Relaxed structures: Fm-3m GeTe(100) on Pnma SrCaSi(100)

5 cells of GeTe(100) on 2 of SrCaSi(100), with [031] along [001]; the film is strained by +4.5% and −3.1% in the plane and +0.1% along its normal. The learned potential PET-MAD placed the film on the substrate, for up to three pairs of terminations. DFT then relaxed up to 6 Å on each side of the interface, with the rest of the substrate held and the rest of the film rigid, and the same atoms of each slab alone.

The interface (24 Ca, 40 Ge, 24 Si, 24 Sr and 40 Te atoms), relaxed in r2SCAN+rVV10:
152
Lattice="0 9.1053 0 -9.8219 0 0 0 0 60.48" pbc="T T F"
Sr -8.594 7.402 6.881
Sr -3.683 7.402 6.881
Ca -8.6 3.647 7.513
Ca -3.689 3.647 7.513
Si -6.138 5.574 8.125
Si -1.227 5.574 8.125
Si -8.596 0.948 8.702
Si -3.685 0.948 8.702
Ca -6.138 8.548 9.277
Ca -1.227 8.548 9.277
Sr -6.137 2.92 10.235
Sr -1.226 2.92 10.235
Sr -8.593 6.197 10.608
Sr -3.682 6.197 10.608
Ca -8.595 0.663 11.689
Ca -3.684 0.663 11.689
Si -6.139 8.139 12.323
Si -1.228 8.139 12.323
Si -8.594 3.587 12.596
Si -3.683 3.587 12.596
Ca -6.139 5.227 13.284
Ca -1.228 5.227 13.284
Sr -6.139 1.633 14.303
Sr -1.228 1.633 14.303
Sr -8.594 7.472 14.649
Sr -3.683 7.472 14.649
Ca -8.594 3.878 15.668
Ca -3.683 3.878 15.668
Si -6.139 5.519 16.356
Si -1.228 5.519 16.356
Si -8.594 0.966 16.629
Si -3.683 0.966 16.629
Ca -6.139 8.431 17.317
Ca -1.228 8.431 17.317
Sr -6.139 2.92 18.336
Sr -1.228 2.92 18.336
Sr -8.594 6.186 18.682
Sr -3.683 6.186 18.682
Ca -8.594 0.674 19.701
Ca -3.683 0.674 19.701
Si -6.139 8.139 20.389
Si -1.228 8.139 20.389
Si -8.594 3.587 20.662
Si -3.683 3.587 20.662
Ca -6.139 5.227 21.35
Ca -1.228 5.227 21.35
Sr -6.139 1.633 22.369
Sr -1.228 1.633 22.369
Sr -8.594 7.472 22.715
Sr -3.683 7.472 22.715
Ca -8.594 3.878 23.734
Ca -3.683 3.878 23.734
Si -6.139 5.519 24.423
Si -1.228 5.519 24.423
Si -8.594 0.966 24.695
Si -3.683 0.966 24.695
Ca -6.142 8.422 25.296
Ca -1.24 8.375 25.336
Sr -6.184 2.856 26.419
Sr -1.24 2.895 26.422
Sr -8.536 6.134 26.903
Sr -3.803 6.161 26.895
Ca -8.652 0.442 27.745
Ca -3.668 0.524 27.761
Si -6.137 8.2 28.217
Si -1.264 8.048 28.267
Si -8.725 3.315 28.777
Si -3.767 3.499 28.796
Ca -1.321 5.574 29.804
Sr -6.151 1.646 30.277
Sr -1.293 1.417 30.418
Ca -6.208 6.24 30.358
Ge -8.551 4.342 30.875
Ge -3.485 3.595 31.167
Te -5.765 4.112 32.536
Te -3.769 0.671 32.664
Te -1.908 5.989 32.835
Ge -4.401 7.14 32.769
Te -7.925 7.723 32.77
Ge -0.791 8.45 32.81
Te -9.509 2.632 32.908
Ge -7.183 1.254 33.08
Ge -3.974 0.657 35.532
Te -4.769 6.957 35.551
Te -0.873 8.766 35.614
Te -6.713 1.458 35.714
Ge -0.209 2.475 35.733
Ge -6.04 4.242 35.678
Ge -8.014 7.78 35.653
Te -2.84 3.317 35.764
Te -8.709 5.103 35.799
Ge -2.101 6.022 35.77
Te -3.824 0.584 38.702
Ge -6.771 1.494 38.702
Te -9.717 2.405 38.702
Ge -2.842 3.315 38.702
Te -5.788 4.226 38.702
Ge -8.735 5.136 38.702
Te -1.86 6.047 38.702
Ge -4.806 6.957 38.702
Te -7.753 7.868 38.702
Ge -0.877 8.778 38.702
Ge -3.824 0.584 41.677
Te -6.771 1.494 41.677
Ge -9.717 2.405 41.677
Te -2.842 3.315 41.677
Ge -5.788 4.226 41.677
Te -8.735 5.136 41.677
Ge -1.86 6.047 41.677
Te -4.806 6.957 41.677
Ge -7.753 7.868 41.677
Te -0.877 8.778 41.677
Te -3.824 0.584 44.652
Ge -6.771 1.494 44.652
Te -9.717 2.405 44.652
Ge -2.842 3.315 44.652
Te -5.788 4.226 44.652
Ge -8.735 5.136 44.652
Te -1.86 6.047 44.652
Ge -4.806 6.957 44.652
Te -7.753 7.868 44.652
Ge -0.877 8.778 44.652
Ge -3.824 0.584 47.628
Te -6.771 1.494 47.628
Ge -9.717 2.405 47.628
Te -2.842 3.315 47.628
Ge -5.788 4.226 47.628
Te -8.735 5.136 47.628
Ge -1.86 6.047 47.628
Te -4.806 6.957 47.628
Ge -7.753 7.868 47.628
Te -0.877 8.778 47.628
Te -3.965 0.583 50.656
Te -0.036 2.404 50.656
Te -5.929 4.225 50.656
Te -2 6.046 50.656
Te -7.893 7.867 50.656
Ge -6.649 1.504 50.757
Ge -2.72 3.325 50.757
Ge -8.613 5.146 50.757
Ge -4.684 6.967 50.757
Ge -0.755 8.788 50.757
Ge -3.627 0.616 53.43
Ge -9.52 2.437 53.43
Ge -5.591 4.258 53.43
Ge -1.663 6.08 53.43
Ge -7.556 7.901 53.43
Te -6.938 1.496 53.609
Te -3.009 3.317 53.609
Te -8.902 5.138 53.609
Te -4.973 6.959 53.609
Te -1.044 8.78 53.609

The strained slab of Fm-3m GeTe(100) alone (40 Ge and 40 Te atoms), relaxed in r2SCAN+rVV10:
80
Lattice="0 9.1053 0 -9.8219 0 0 0 0 34.56" pbc="T T F"
Te -3.911 0.557 6.813
Te -9.804 2.378 6.813
Te -5.875 4.199 6.813
Te -1.947 6.021 6.813
Te -7.84 7.841 6.813
Ge -7.199 1.474 7.013
Ge -3.27 3.295 7.013
Ge -9.163 5.116 7.013
Ge -5.234 6.937 7.013
Ge -1.306 8.758 7.013
Ge -4.201 0.572 9.658
Ge -0.272 2.393 9.657
Ge -6.165 4.214 9.658
Ge -2.236 6.035 9.657
Ge -8.13 7.856 9.657
Te -6.882 1.479 9.78
Te -2.953 3.3 9.78
Te -8.846 5.122 9.78
Te -4.917 6.942 9.78
Te -0.989 8.764 9.78
Te -4.044 0.572 12.819
Ge -6.991 1.483 12.819
Te -0.115 2.393 12.819
Ge -3.062 3.304 12.819
Te -6.008 4.214 12.819
Ge -8.955 5.125 12.819
Te -2.08 6.035 12.819
Ge -5.026 6.946 12.819
Te -7.973 7.856 12.819
Ge -1.097 8.767 12.819
Ge -4.044 0.572 15.794
Te -6.991 1.483 15.794
Ge -0.115 2.393 15.794
Te -3.062 3.304 15.794
Ge -6.008 4.214 15.794
Te -8.955 5.125 15.794
Ge -2.08 6.035 15.794
Te -5.026 6.946 15.794
Ge -7.973 7.856 15.794
Te -1.097 8.767 15.794
Te -4.044 0.572 18.769
Ge -6.991 1.483 18.769
Te -0.115 2.393 18.769
Ge -3.062 3.304 18.769
Te -6.008 4.214 18.769
Ge -8.955 5.125 18.769
Te -2.08 6.035 18.769
Ge -5.026 6.946 18.769
Te -7.973 7.856 18.769
Ge -1.097 8.767 18.769
Ge -4.044 0.572 21.745
Te -6.991 1.483 21.745
Ge -0.115 2.393 21.745
Te -3.062 3.304 21.745
Ge -6.008 4.214 21.745
Te -8.955 5.125 21.745
Ge -2.08 6.035 21.745
Te -5.026 6.946 21.745
Ge -7.973 7.856 21.745
Te -1.097 8.767 21.745
Te -4.185 0.571 24.773
Te -0.256 2.392 24.773
Te -6.149 4.213 24.773
Te -2.22 6.035 24.773
Te -8.114 7.856 24.773
Ge -6.869 1.493 24.874
Ge -2.94 3.314 24.874
Ge -8.833 5.135 24.874
Ge -4.904 6.956 24.874
Ge -0.975 8.777 24.874
Ge -3.847 0.605 27.547
Ge -9.74 2.426 27.547
Ge -5.811 4.247 27.547
Ge -1.883 6.068 27.547
Ge -7.776 7.889 27.547
Te -7.158 1.484 27.726
Te -3.229 3.305 27.726
Te -9.122 5.126 27.726
Te -5.193 6.947 27.726
Te -1.264 8.768 27.726
